Relaxed point defects in NdZnSbO (P4/nmm)

Each is one defect in a periodic cell, named by the atoms that it adds and removes. Nearby atoms may have rearranged, and its site needn't be the most stable one. Unless it was free, the lattice is the bulk crystal's, which may come from another functional.

One O vacancy (Nd16O15Sb16Zn16, charge +1, atomic moments summing to 0.4 μB), loosely relaxed in r2SCAN:
63
Lattice="-8.3412 -8.3412 0 8.3412 -8.3412 0 0 -8.3412 9.569" pbc="T T T"
O 1.061 -13.575 0.009
O 3.13 -11.44 0.003
O -7.279 -9.361 0.011
O 3.131 -3.153 0.005
Nd -3.124 -11.475 1.12
Nd 1.04 -11.46 1.121
Nd 5.217 -11.46 1.117
Nd 1.061 -7.298 1.121
Nd 5.202 -7.298 1.115
Nd 1.041 -3.137 1.123
Nd 0.934 -15.64 1.174
Nd -3.006 -7.298 1.183
Sb 3.141 -13.593 2.936
Sb -5.197 -9.346 2.946
Sb -1.079 -17.708 3.094
Sb -5.201 -13.567 3.071
Sb -1.084 -13.586 3.09
Sb -1.008 -9.386 3.068
Sb 3.139 -9.37 3.067
Sb -1.012 -5.221 3.067
Zn 1.086 -17.697 4.702
Zn 3.138 -15.631 4.741
Zn 1.078 -13.578 4.696
Zn 5.195 -13.566 4.718
Zn 3.121 -11.515 4.714
Zn -5.218 -11.424 4.727
Zn -3.142 -9.353 4.718
Zn -1.053 -19.817 4.807
Zn -3.157 -17.681 4.847
Zn -5.217 -15.643 4.827
Zn -7.272 -13.572 4.808
Zn -3.155 -13.58 4.845
Zn -1.055 -11.479 4.805
Zn 1.071 -9.359 4.813
Zn -1.105 -15.65 4.892
Zn -0.993 -7.305 4.851
Sb 1.056 -19.779 6.487
Sb 1.065 -15.636 6.481
Sb 5.206 -15.631 6.487
Sb 1.061 -11.496 6.48
Sb 5.18 -11.492 6.494
Sb -3.155 -11.43 6.497
Sb -3.196 -15.632 6.643
Sb 1.086 -7.294 6.606
Nd -1.041 -21.892 8.441
Nd -5.207 -17.833 8.398
Nd -1.032 -17.726 8.444
Nd 3.133 -17.705 8.439
Nd 3.134 -13.567 8.441
Nd -1.031 -13.55 8.444
Nd -5.207 -13.44 8.396
Nd -1.039 -9.385 8.44
O -1.038 -19.81 9.564
O -3.151 -17.703 9.563
O 1.041 -17.723 9.567
O 5.218 -17.723 9.559
O -1.015 -15.638 9.562
O 3.135 -15.638 9.565
O 7.287 -15.639 9.558
O -3.151 -13.574 9.562
O 1.042 -13.553 9.566
O 5.218 -13.553 9.562
O -1.036 -11.467 9.564

One Sb vacancy (Nd16O16Sb15Zn16, charge -3), loosely relaxed in r2SCAN:
63
Lattice="-8.3412 -8.3412 0 8.3412 -8.3412 0 0 -8.3412 9.569" pbc="T T T"
O 3.169 -7.295 0.056
Nd 1.083 -15.637 1.141
Nd -3.108 -11.471 1.082
Nd 1.06 -11.489 1.072
Nd 5.205 -11.446 1.098
Nd -3.099 -7.294 1.094
Nd 1.049 -7.297 1.077
Nd 5.263 -7.292 1.117
Nd 1.069 -3.089 1.095
Sb -1.004 -13.507 2.948
Sb -0.997 -17.741 2.987
Sb -5.166 -13.55 2.997
Sb 3.086 -13.53 3.001
Sb 3.127 -9.377 3.034
Sb -1.05 -9.328 3.049
Sb -1.05 -5.238 3.036
Sb -5.359 -9.346 3.109
Zn -5.035 -15.625 4.726
Zn 5.082 -13.664 4.717
Zn -3.018 -13.548 4.666
Zn -5.266 -11.46 4.746
Zn -1.021 -11.489 4.719
Zn 7.322 -11.448 4.725
Zn 1.046 -9.413 4.749
Zn 5.295 -9.379 4.666
Zn -3.258 -9.253 4.687
Zn 1.08 -5.274 4.663
Zn 3.067 -11.498 4.772
Zn -0.505 -15.676 4.938
Zn 1.148 -13.76 4.894
Zn -1.051 -7.279 4.878
Zn 1.068 -17.635 5.104
Sb -2.867 -15.628 6.401
Sb -3.141 -11.452 6.423
Sb 5.203 -11.462 6.436
Sb 1.016 -19.967 6.506
Zn 1.556 -15.629 6.488
Sb 5.149 -15.636 6.485
Sb 0.997 -11.453 6.508
Sb 1.198 -7.324 6.453
Nd -1.032 -21.928 8.406
Nd -5.174 -17.73 8.415
Nd -0.99 -17.74 8.358
Nd 3.136 -17.666 8.385
Nd 3.134 -13.602 8.389
Nd -5.171 -13.547 8.422
Nd -1.004 -13.52 8.393
Nd -1.028 -9.361 8.405
O -0.996 -23.985 9.546
O 1.071 -21.906 9.519
O -1.03 -19.804 9.488
O 3.147 -19.798 9.487
O -3.083 -17.71 9.538
O 1.047 -17.717 9.53
O 5.23 -17.711 9.529
O -5.161 -15.643 9.525
O -1.005 -15.637 9.469
O -3.084 -13.554 9.536
O 5.231 -13.555 9.526
O -1.031 -11.461 9.52
O 3.145 -11.458 9.509
O 1.07 -9.368 9.513
O 1.047 -13.554 9.553

One Sb vacancy (Nd16O16Sb15Zn16, charge +1), loosely relaxed in r2SCAN:
63
Lattice="-8.3412 -8.3412 0 8.3412 -8.3412 0 0 -8.3412 9.569" pbc="T T T"
O -3.116 -13.546 0.014
O -5.194 -11.462 0.02
O -1.051 -11.485 -0.001
O 3.15 -11.478 0.019
O -3.128 -9.4 0.028
O 5.227 -9.392 0.013
O -3.131 -5.195 0.027
Nd 1.044 -15.639 1.057
Nd -3.115 -11.473 1.146
Nd 1.036 -11.48 1.106
Nd -3.135 -7.298 1.113
Nd 1.038 -7.3 1.084
Nd 5.231 -7.299 1.1
Nd 1.031 -3.114 1.107
Nd 5.226 -11.464 1.151
Sb -5.192 -13.553 3.028
Sb -1.054 -9.389 3.038
Sb 3.147 -9.38 3.027
Sb -1.05 -5.208 3.036
Sb -0.962 -17.677 3.103
Sb -0.961 -13.595 3.104
Sb 3.041 -13.61 3.086
Sb -5.304 -9.335 3.091
Zn -3.098 -17.716 4.744
Zn -3.092 -13.557 4.747
Zn 5.182 -13.573 4.726
Zn 3.11 -11.488 4.741
Zn -3.165 -9.373 4.724
Zn 1.054 -9.437 4.716
Zn 1.052 -5.164 4.715
Zn -1.043 -19.795 4.787
Zn -5.132 -15.637 4.761
Zn -5.222 -11.456 4.752
Zn -1.036 -11.482 4.791
Zn -1.113 -7.299 4.758
Zn -0.75 -15.639 4.932
Zn 2.857 -15.646 4.902
Zn 1.047 -17.478 4.975
Zn 1.047 -13.805 4.974
Sb 1.051 -7.302 6.44
Sb 1.06 -19.713 6.506
Sb -2.96 -15.637 6.497
Sb 5.055 -15.644 6.487
Sb 1.055 -11.569 6.506
Sb -3.141 -11.458 6.485
Sb 5.19 -11.481 6.481
Nd -1.057 -21.889 8.425
Nd -5.186 -17.738 8.44
Nd -5.191 -13.545 8.439
Nd -1.052 -9.389 8.427
Nd -1.076 -17.756 8.455
Nd 3.167 -17.76 8.468
Nd -1.077 -13.524 8.457
Nd 3.168 -13.52 8.466
O 1.041 -21.884 9.519
O 1.04 -17.71 9.497
O -5.19 -15.641 9.525
O -1.03 -15.64 9.501
O 3.118 -15.639 9.512
O 7.299 -15.639 9.527
O 1.041 -13.569 9.5
O 1.045 -9.393 9.519
O -1.054 -11.453 9.567

One Sb vacancy (Nd16O16Sb15Zn16, charge -1), loosely relaxed in r2SCAN:
63
Lattice="-8.3412 -8.3412 0 8.3412 -8.3412 0 0 -8.3412 9.569" pbc="T T T"
O -1.013 -15.639 0
O -3.158 -9.392 0.02
O -3.157 -5.207 0.02
Nd 1.034 -7.301 1.032
Nd -3.135 -11.506 1.127
Nd 1.033 -11.458 1.086
Nd 5.206 -11.433 1.127
Nd -3.167 -7.3 1.134
Nd 5.235 -7.3 1.107
Nd 1.033 -3.136 1.084
Nd 1.056 -15.64 1.158
Sb -1.054 -17.74 2.981
Sb -5.238 -13.559 2.995
Sb -1.052 -13.546 2.984
Sb -1.055 -9.401 2.956
Sb 3.096 -9.37 3
Sb -1.058 -5.192 2.961
Sb 2.993 -13.731 3.272
Sb -5.366 -9.2 3.27
Zn -0.937 -7.301 4.612
Zn -3.105 -13.569 4.683
Zn 5.23 -13.614 4.725
Zn -1.058 -11.53 4.706
Zn 3.041 -11.505 4.707
Zn -5.302 -11.426 4.703
Zn 7.286 -11.399 4.714
Zn 1.017 -9.457 4.683
Zn 5.232 -9.392 4.681
Zn -3.12 -9.328 4.704
Zn 1.019 -5.129 4.673
Zn -0.891 -15.652 4.771
Zn -5.134 -15.629 4.773
Zn 1.121 -14.28 5.428
Zn 1.123 -16.99 5.475
Zn 3.184 -15.64 5.489
Sb -3.179 -11.471 6.427
Sb 5.165 -11.48 6.435
Sb 1.104 -7.292 6.416
Sb 0.984 -19.652 6.458
Sb -3.049 -15.644 6.461
Sb 5.552 -15.644 6.533
Sb 0.986 -11.626 6.456
Nd -5.204 -17.736 8.433
Nd -1.102 -17.747 8.415
Nd 3.163 -17.727 8.392
Nd 3.164 -13.555 8.394
Nd -5.202 -13.544 8.431
Nd -1.104 -13.535 8.413
Nd -1.018 -21.893 8.456
Nd -1.021 -9.389 8.458
O -1.062 -19.797 9.548
O 1.034 -17.706 9.451
O 5.21 -17.731 9.528
O -5.204 -15.64 9.534
O -1.05 -15.64 9.47
O 3.133 -15.641 9.471
O 1.033 -13.576 9.453
O 5.213 -13.55 9.527
O -1.063 -11.486 9.547
O 1.065 -9.389 9.55
O 1.068 -21.889 9.553
O 3.128 -19.807 9.558
O 3.129 -11.474 9.558

One Sb vacancy (Nd16O16Sb15Zn16, charge -2, atomic moments summing to 0.5 μB), loosely relaxed in r2SCAN:
63
Lattice="-8.3412 -8.3412 0 8.3412 -8.3412 0 0 -8.3412 9.569" pbc="T T T"
O 3.174 -7.297 0.061
Nd 1.086 -15.641 1.11
Nd -3.114 -11.479 1.089
Nd 1.075 -11.493 1.085
Nd 5.217 -11.453 1.094
Nd -3.103 -7.298 1.096
Nd 1.053 -7.299 1.084
Nd 5.267 -7.297 1.117
Nd 1.075 -3.096 1.09
Sb -1.011 -17.742 2.989
Sb -5.17 -13.566 3.016
Sb 3.084 -13.582 3.034
Sb -1.013 -13.529 2.971
Sb -1.071 -9.358 3.048
Sb 3.151 -9.366 3.032
Sb -1.062 -5.24 3.048
Sb -5.3 -9.347 3.064
Zn -3.051 -17.723 4.699
Zn 5.087 -13.665 4.749
Zn -3.039 -13.542 4.708
Zn -5.227 -11.455 4.717
Zn -1.048 -11.484 4.739
Zn 3.112 -11.495 4.726
Zn 7.305 -11.454 4.742
Zn 1.053 -9.399 4.697
Zn -3.271 -9.26 4.737
Zn 1.065 -5.236 4.67
Zn -5.042 -15.632 4.765
Zn 1.094 -13.731 4.817
Zn -1.073 -7.301 4.843
Zn 1.075 -17.582 4.906
Zn -0.569 -15.648 4.863
Sb -2.856 -15.635 6.423
Sb 1.16 -7.308 6.439
Sb 1.04 -19.849 6.467
Zn 1.492 -15.623 6.482
Sb 5.162 -15.638 6.512
Sb -3.14 -11.46 6.456
Sb 1.031 -11.485 6.463
Sb 5.207 -11.464 6.455
Nd -1.024 -21.918 8.41
Nd -5.17 -17.735 8.415
Nd -0.998 -17.744 8.407
Nd 3.144 -17.668 8.411
Nd 3.145 -13.606 8.415
Nd -5.17 -13.542 8.416
Nd -1.002 -13.531 8.418
Nd -1.024 -9.366 8.411
O -0.993 -23.983 9.545
O 1.077 -21.902 9.519
O -1.023 -19.811 9.514
O 3.152 -19.807 9.506
O -3.09 -17.722 9.541
O 1.055 -17.723 9.548
O 5.241 -17.719 9.537
O -5.161 -15.64 9.513
O -1.003 -15.64 9.49
O -3.091 -13.553 9.539
O 5.242 -13.556 9.534
O -1.025 -11.466 9.523
O 3.153 -11.464 9.515
O 1.077 -9.377 9.51
O 1.056 -13.553 9.559

One Nd vacancy (Nd15O16Sb16Zn16, charge -3), relaxed in r2SCAN:
63
Lattice="-8.3412 -8.3412 0 8.3412 -8.3412 0 0 -8.3412 9.569" pbc="T T T"
O -3.165 -13.529 0.034
O -5.186 -11.505 0.039
O -1.062 -11.436 0.026
O 3.153 -11.433 0.036
O -3.092 -9.409 0.032
O 1.04 -9.37 0.008
O 5.177 -9.408 0.031
O -1.026 -7.298 0.008
O 3.118 -7.298 0.007
O -3.092 -5.188 0.033
O 1.041 -5.225 0.01
O -1.064 -3.161 0.028
Nd -3.128 -11.47 1.143
Nd 1.039 -11.48 1.128
Nd 5.21 -11.468 1.142
Nd -3.138 -7.299 1.124
Nd 1.042 -7.298 1.116
Nd 5.221 -7.299 1.129
Nd 1.038 -3.114 1.125
Sb -1.034 -17.721 2.976
Sb -1.03 -13.558 2.981
Sb 3.142 -13.557 2.99
Sb -5.199 -9.386 2.987
Sb -5.214 -13.571 3.096
Sb -1.021 -9.368 3.11
Sb 3.121 -9.368 3.099
Sb -1.021 -5.224 3.108
Zn 1.05 -17.71 4.664
Zn -1.007 -15.643 4.682
Zn 3.093 -15.643 4.7
Zn 1.055 -13.57 4.675
Zn 5.27 -9.418 4.75
Zn -1.097 -19.749 4.788
Zn -7.282 -13.544 4.834
Zn -3.067 -13.52 4.755
Zn 5.176 -13.514 4.765
Zn -1.087 -11.526 4.79
Zn 3.167 -11.514 4.777
Zn -5.167 -11.428 4.778
Zn -3.166 -9.428 4.765
Zn 1.057 -9.377 4.835
Zn -5.198 -15.641 4.871
Zn -1.048 -7.295 4.872
Sb 1.039 -19.744 6.465
Sb -3.037 -15.642 6.465
Sb 1.039 -15.641 6.47
Sb 5.137 -15.64 6.473
Sb 1.043 -11.524 6.467
Sb -3.139 -11.483 6.575
Sb 5.197 -11.456 6.573
Sb 1.05 -7.292 6.582
Nd -0.997 -21.944 8.535
Nd -5.257 -17.68 8.536
Nd -1.051 -17.736 8.468
Nd 3.143 -17.738 8.468
Nd -5.256 -13.599 8.536
Nd -1.05 -13.542 8.468
Nd 3.144 -13.54 8.469
Nd -0.997 -9.336 8.534
O 1.043 -21.661 9.435
O -4.97 -15.64 9.427
O 7.067 -15.64 9.442
O 1.043 -9.617 9.433

One interstitial O atom (Nd16O17Sb16Zn16, charge -2), relaxed in r2SCAN:
65
Lattice="-8.3412 -8.3412 0 8.3412 -8.3412 0 0 -8.3412 9.569" pbc="T T T"
O -1.039 -11.467 0.045
O 5.181 -9.391 0.038
O -1.034 -7.274 0.032
O 3.122 -7.302 0.032
O 1.056 -5.231 0.021
O 5.187 -5.222 0.004
O -1.044 -3.144 0.048
O 1.064 -9.385 0.06
Nd 1.182 -15.645 0.968
Nd -3.345 -7.276 1.004
Nd -3.139 -11.465 1.116
Nd 1.055 -11.523 1.13
Nd 5.181 -11.499 1.114
Nd 5.219 -7.301 1.13
Nd 1.045 -3.129 1.112
Nd 1.028 -7.293 1.165
O 3.039 -14.33 1.331
Sb -1.008 -17.718 2.972
Sb -0.958 -13.598 2.993
Sb -1.054 -9.375 3.007
Sb -5.234 -9.332 2.972
Sb -5.201 -13.514 3.055
Sb -1.141 -5.258 3.07
Sb 3.119 -9.448 3.177
Sb 3.204 -13.234 3.28
Zn -3.06 -17.724 4.74
Zn 1.061 -17.679 4.727
Zn 3.135 -15.517 4.673
Zn -3.061 -13.542 4.713
Zn -1.033 -11.49 4.668
Zn 7.327 -11.462 4.681
Zn -3.155 -9.345 4.694
Zn 1.007 -5.193 4.74
Zn -0.992 -15.655 4.754
Zn -5.213 -15.614 4.819
Zn 1.071 -13.452 4.839
Zn -5.208 -11.419 4.784
Zn 0.992 -9.39 4.801
Zn -1.095 -7.318 4.811
Zn 5.204 -13.436 5.012
Zn 3.185 -11.5 5.313
Sb -3.09 -11.437 6.447
Sb 1.04 -19.75 6.473
Sb 5.155 -15.672 6.529
Sb -3.057 -15.603 6.457
Sb 1.073 -15.626 6.499
Sb 0.992 -7.264 6.486
Sb 0.856 -11.41 6.623
Sb 5.472 -11.323 6.659
Nd -5.204 -17.893 8.261
Nd -1.084 -21.895 8.421
Nd 3.123 -13.587 8.44
Nd -1.033 -17.701 8.54
Nd 3.117 -17.722 8.48
Nd -5.233 -13.583 8.505
Nd -1.025 -13.571 8.458
Nd -1.054 -9.393 8.485
O -5.196 -15.855 9.059
O 0.948 -21.848 9.427
O 7.266 -15.633 9.543
O -3.083 -13.519 9.473
O 1.057 -9.446 9.507
O 3.119 -19.793 9.564
O -3.157 -17.762 9.555
O 3.13 -11.526 9.55

One interstitial O atom (Nd16O17Sb16Zn16, charge -1, atomic moments summing to 0.5 μB), loosely relaxed in r2SCAN:
65
Lattice="-8.3412 -8.3412 0 8.3412 -8.3412 0 0 -8.3412 9.569" pbc="T T T"
O -1.047 -11.472 0.01
O 1.054 -9.381 0
O 5.196 -9.383 0.011
O 3.132 -7.311 0.007
O 7.287 -7.302 0.005
O 1.057 -5.23 0.002
O 5.197 -5.227 0.004
O -1.029 -3.139 0.029
Nd 1.196 -15.655 1.023
Nd -3.286 -7.308 1.015
Nd -3.145 -11.468 1.1
Nd 1.045 -11.472 1.102
Nd 5.195 -11.475 1.094
Nd 1.029 -7.3 1.122
Nd 5.219 -7.3 1.126
Nd 1.057 -3.133 1.105
O 3.128 -14.477 1.655
Sb -1.008 -17.717 2.987
Sb -1.007 -13.57 2.983
Sb -1.077 -9.374 2.997
Sb -1.07 -5.249 2.997
Sb -5.213 -13.456 3.084
Sb -5.213 -9.241 3.107
Sb 3.116 -9.304 3.156
Sb 3.135 -13.124 3.254
Zn -3.053 -17.735 4.738
Zn -1.019 -15.633 4.727
Zn -3.069 -13.571 4.731
Zn -1.074 -11.465 4.674
Zn 7.325 -11.472 4.668
Zn 1.026 -17.709 4.781
Zn 3.123 -15.427 4.834
Zn 5.241 -13.574 4.786
Zn 1.018 -13.541 4.786
Zn -5.216 -11.375 4.827
Zn -3.112 -9.398 4.784
Zn 0.964 -9.381 4.769
Zn -1.069 -7.304 4.751
Zn 1.003 -5.222 4.755
Zn -5.217 -15.544 4.869
Zn 3.114 -11.178 5.187
Sb 1.015 -19.816 6.496
Sb -3.057 -15.659 6.468
Sb 5.223 -15.67 6.527
Sb 1.026 -15.64 6.523
Sb -3.103 -11.501 6.495
Sb 5.348 -11.486 6.536
Sb 0.978 -7.306 6.49
Sb 0.898 -11.474 6.557
Nd -5.209 -17.851 8.296
Nd 3.129 -17.724 8.44
Nd 3.131 -13.595 8.441
Nd -1.045 -21.924 8.454
Nd -1.048 -17.73 8.464
Nd -5.218 -13.574 8.478
Nd -1.035 -13.582 8.46
Nd -1.03 -9.391 8.479
O -5.209 -15.797 9.153
O 1.015 -21.874 9.5
O 3.126 -19.795 9.541
O -3.158 -17.777 9.519
O -3.109 -13.533 9.501
O 3.132 -11.52 9.537
O 1.075 -9.441 9.52
O -1.028 -15.648 9.567

One interstitial Sb atom (Nd16O16Sb17Zn16, charge +1), loosely relaxed in r2SCAN:
65
Lattice="-8.3412 -8.3412 0 8.3412 -8.3412 0 0 -8.3412 9.569" pbc="T T T"
O -1.051 -11.524 0.021
O 3.125 -7.293 0.019
O -1.015 -3.101 0.041
O -3.012 -9.611 0.097
O -0.998 -7.405 0.104
Sb -4.214 -6.204 0.091
O 1.051 -5.25 0.081
O 3.136 -3.21 0.07
O -5.132 -8.019 0.684
Nd 1.008 -15.617 1.014
Nd 1.027 -11.486 1.042
Nd 5.156 -11.331 1.004
Nd 5.224 -7.323 1.096
Nd -3.101 -11.656 1.189
Nd 1.061 -7.359 1.172
Nd 1.003 -3.15 1.16
Nd -2.805 -8.044 1.738
Sb 3.132 -13.517 2.831
Sb -1.14 -5.367 2.942
Sb -1.08 -17.653 3.014
Sb -1.152 -13.722 3.141
Sb -5.299 -9.562 3.07
Sb 3.142 -9.394 3.139
Sb -5.203 -13.573 3.193
Sb -0.667 -9.565 3.256
Zn 7.076 -11.533 4.491
Zn 3.145 -15.637 4.55
Zn 1.062 -13.534 4.63
Zn -3.06 -9.45 4.606
Zn 0.976 -17.6 4.725
Zn 5.134 -13.543 4.669
Zn 0.923 -5.227 4.715
Zn -3.11 -17.688 4.83
Zn -1.006 -11.661 4.841
Zn 3.087 -11.487 4.808
Zn -5.168 -15.664 4.891
Zn -5.328 -11.382 4.911
Zn -0.936 -7.332 4.883
Zn -1.118 -15.703 4.951
Zn -3.174 -13.562 4.996
Zn 1.23 -9.363 5.1
Sb 0.663 -19.695 6.328
Sb 5.164 -15.632 6.363
Sb 1.119 -15.524 6.418
Sb 5.181 -11.478 6.453
Sb -3.085 -11.264 6.45
Sb 1.034 -11.601 6.572
Sb 1.137 -7.195 6.66
Sb -3.181 -15.642 6.768
Nd -5.465 -12.89 7.763
Nd -1.073 -21.89 8.39
Nd 3.083 -17.582 8.354
Nd -1.013 -9.402 8.409
Nd -1.036 -17.759 8.473
Nd 3.093 -13.57 8.47
Nd -5.168 -17.867 8.56
Nd -1.039 -13.63 8.569
O -3.199 -12.838 8.876
O 3 -19.639 9.42
O 0.952 -21.855 9.478
O 1.033 -17.705 9.515
O 5.186 -17.673 9.483
O 7.267 -15.655 9.494
O 5.195 -13.606 9.547
O 1.005 -9.442 9.535

One interstitial Sb atom (Nd16O16Sb17Zn16, charge -1), loosely relaxed in r2SCAN:
65
Lattice="-8.3412 -8.3412 0 8.3412 -8.3412 0 0 -8.3412 9.569" pbc="T T T"
O -0.974 -15.67 0.04
O -5.215 -11.479 0.027
O -0.978 -11.529 0.03
O 3.127 -11.523 0.036
O -5.228 -7.329 0.029
O -0.967 -7.331 0.039
O 3.125 -7.332 0.011
O 1.07 -13.6 0.076
O -7.27 -9.399 0.083
O 1.084 -9.431 0.141
O -0.979 -3.126 0.051
O 1.087 -5.229 0.151
Nd -3.107 -11.494 1.117
Nd 5.232 -11.504 1.135
Nd -3.111 -7.334 1.096
Nd 5.229 -7.331 1.096
Nd 1.071 -15.67 1.214
Nd 1.076 -11.521 1.188
Nd 1.085 -7.332 1.211
Nd 1.087 -3.136 1.197
Sb -1.19 -17.771 3.013
Sb -5.074 -13.634 3.046
Sb -1.2 -13.56 3.012
Sb 3.332 -13.582 3.028
Sb -5.003 -9.442 3.007
Sb -1.133 -9.371 3.023
Sb 3.269 -9.367 3.037
Sb -1.124 -5.285 3.032
Zn 1.073 -18.344 4.145
Zn 1.066 -12.983 4.126
Zn 1.066 -9.184 4.546
Zn 1.069 -5.444 4.575
Zn -5.106 -11.584 4.782
Zn 7.242 -11.585 4.78
Zn -1.101 -11.402 4.783
Zn 3.235 -11.406 4.781
Zn -1.095 -7.332 4.826
Zn -3.066 -17.738 4.93
Zn -5.125 -15.67 4.863
Zn -0.967 -15.668 4.918
Zn 3.09 -15.661 4.944
Zn -3.066 -13.595 4.939
Zn 5.225 -13.597 4.934
Zn -3.134 -9.405 4.926
Sb 1.063 -17.046 6.291
Sb 1.044 -14.209 6.304
Sb 1.071 -20.149 6.369
Sb 1.067 -11.142 6.358
Sb 1.05 -7.326 6.492
Sb -3.074 -15.668 6.627
Sb 5.224 -15.675 6.62
Sb -3.097 -11.497 6.604
Sb 5.241 -11.499 6.599
Nd -0.983 -21.942 8.49
Nd 3.147 -17.788 8.526
Nd -5.212 -17.741 8.471
Nd -5.208 -13.598 8.474
Nd 3.149 -13.559 8.534
Nd -0.982 -9.403 8.501
Nd -0.985 -17.782 8.577
Nd -0.991 -13.553 8.603
O -3.139 -17.745 9.539
O -3.085 -21.925 9.565
O 5.25 -17.765 9.567
O -3.146 -13.595 9.556

One interstitial Sb atom (Nd16O16Sb17Zn16, charge -3), loosely relaxed in r2SCAN:
65
Lattice="-8.3412 -8.3412 0 8.3412 -8.3412 0 0 -8.3412 9.569" pbc="T T T"
O 1.047 -9.384 0.048
O 1.043 -5.218 0.044
O -1.058 -7.301 0.15
Nd 5.16 -11.384 0.947
Nd 1.008 -15.633 0.975
Nd -3.186 -11.553 0.968
Nd -3.239 -7.294 1.016
Nd 5.167 -7.297 1.028
Nd 1.076 -11.495 1.068
Nd 1.072 -3.106 1.07
Nd 1.058 -7.299 1.163
Sb -1.035 -9.447 2.926
Sb -1.032 -5.155 2.924
Sb -0.916 -17.702 2.988
Sb -5.092 -13.597 3.035
Sb -0.871 -13.565 3.02
Sb 3.238 -9.349 3.038
Sb 3.305 -12.749 3.114
Sb -5.059 -10.199 3.139
Sb 3.001 -15.648 3.315
Zn -1.127 -7.302 4.489
Zn 7.325 -11.439 4.649
Zn 1.061 -9.437 4.637
Zn 1.064 -5.19 4.637
Zn -2.999 -17.69 4.737
Zn -0.998 -15.641 4.661
Zn -2.98 -13.589 4.734
Zn -1.011 -11.489 4.678
Zn 3.15 -7.298 4.732
Zn 1.327 -17.606 4.814
Zn 5.294 -13.483 4.776
Zn -3.053 -9.473 4.772
Zn 1.369 -13.608 4.86
Zn -5.217 -11.809 5.175
Zn 3.116 -11.158 5.172
Zn 2.873 -15.53 5.804
Sb 0.932 -7.309 6.333
Sb 0.899 -19.801 6.521
Sb 5.35 -15.653 6.461
Sb -3.137 -15.641 6.496
Sb 5.355 -11.404 6.549
Sb -2.986 -11.541 6.56
Sb 0.894 -11.461 6.56
Sb 0.534 -15.684 6.777
Nd -5.243 -17.737 8.321
Nd 3.021 -17.682 8.326
Nd 3.021 -13.59 8.328
Nd -5.242 -13.542 8.314
Nd -1.05 -21.9 8.372
Nd -1.048 -9.374 8.384
Nd -1.071 -17.734 8.576
Nd -1.063 -13.558 8.559
O 3.094 -19.788 9.38
O 5.153 -17.662 9.421
O -5.266 -15.636 9.405
O 5.158 -13.611 9.427
O 3.094 -11.487 9.391
O 1.053 -21.898 9.479
O -3.238 -17.737 9.545
O 3.081 -15.64 9.495
O 7.261 -15.634 9.482
O -3.231 -13.544 9.531
O 1.053 -9.376 9.49
O -1.023 -19.866 9.562
O -1.016 -11.422 9.553

One interstitial Nd atom (Nd17O16Sb16Zn16, charge +3), loosely relaxed in r2SCAN:
65
Lattice="-8.3412 -8.3412 0 8.3412 -8.3412 0 0 -8.3412 9.569" pbc="T T T"
O -3.148 -13.528 0.015
O -5.199 -11.473 0.017
O -1.056 -11.44 0.013
O 3.147 -11.445 0.004
O -3.119 -9.388 0.011
O 1.044 -9.369 0.008
O -1.03 -7.293 0.003
O 3.122 -7.291 -0.001
O -3.115 -5.193 0.026
O 1.04 -5.209 0.008
O -1.053 -3.136 0.019
Nd 1.021 -15.605 0.449
Nd 1.043 -11.46 1.068
Nd -3.131 -7.291 1.072
Nd 1.041 -7.288 1.135
Nd 5.208 -7.29 1.055
Nd 1.04 -3.115 1.076
Nd -3.126 -11.457 1.152
Nd 5.207 -11.456 1.151
Sb -1.16 -17.789 3.12
Sb -5.23 -13.53 3.062
Sb -1.075 -13.503 3.066
Sb 3.163 -13.474 3.087
Sb -5.078 -9.477 3.146
Sb 3.141 -9.351 3.06
Sb -1.037 -9.332 3.065
Sb -1.025 -5.2 3.071
Nd 1.069 -15.733 3.412
Zn 1.038 -18.167 4.803
Zn -5.236 -15.616 4.79
Zn -3.192 -13.581 4.791
Zn 5.28 -13.564 4.805
Zn 1.034 -13.212 4.816
Zn -1.015 -11.379 4.805
Zn 3.108 -11.368 4.849
Zn 1.055 -9.357 4.754
Zn -1.008 -7.274 4.833
Zn 1.048 -5.261 4.796
Zn -1.404 -15.626 4.879
Zn 3.523 -15.631 4.868
Zn -5.201 -11.573 4.911
Zn 7.286 -11.554 4.879
Zn -2.989 -9.381 4.902
Zn 5.097 -9.365 4.889
Sb 1.053 -15.687 6.315
Sb -3.083 -11.513 6.525
Sb 5.193 -11.485 6.53
Sb 1.064 -7.331 6.538
Sb 1.039 -19.908 6.638
Sb -3.218 -15.625 6.639
Sb 5.306 -15.626 6.649
Sb 1.038 -11.416 6.607
Nd -1.139 -21.791 8.365
Nd -5.131 -17.804 8.382
Nd -5.115 -13.462 8.375
Nd -1.122 -9.476 8.372
Nd -1.04 -17.717 8.477
Nd 3.131 -17.723 8.469
Nd -1.04 -13.55 8.481
Nd 3.129 -13.541 8.478
O 1.04 -21.774 9.369
O -5.12 -15.631 9.409
O 7.196 -15.631 9.363
O 1.039 -9.473 9.405
O 5.197 -17.735 9.567
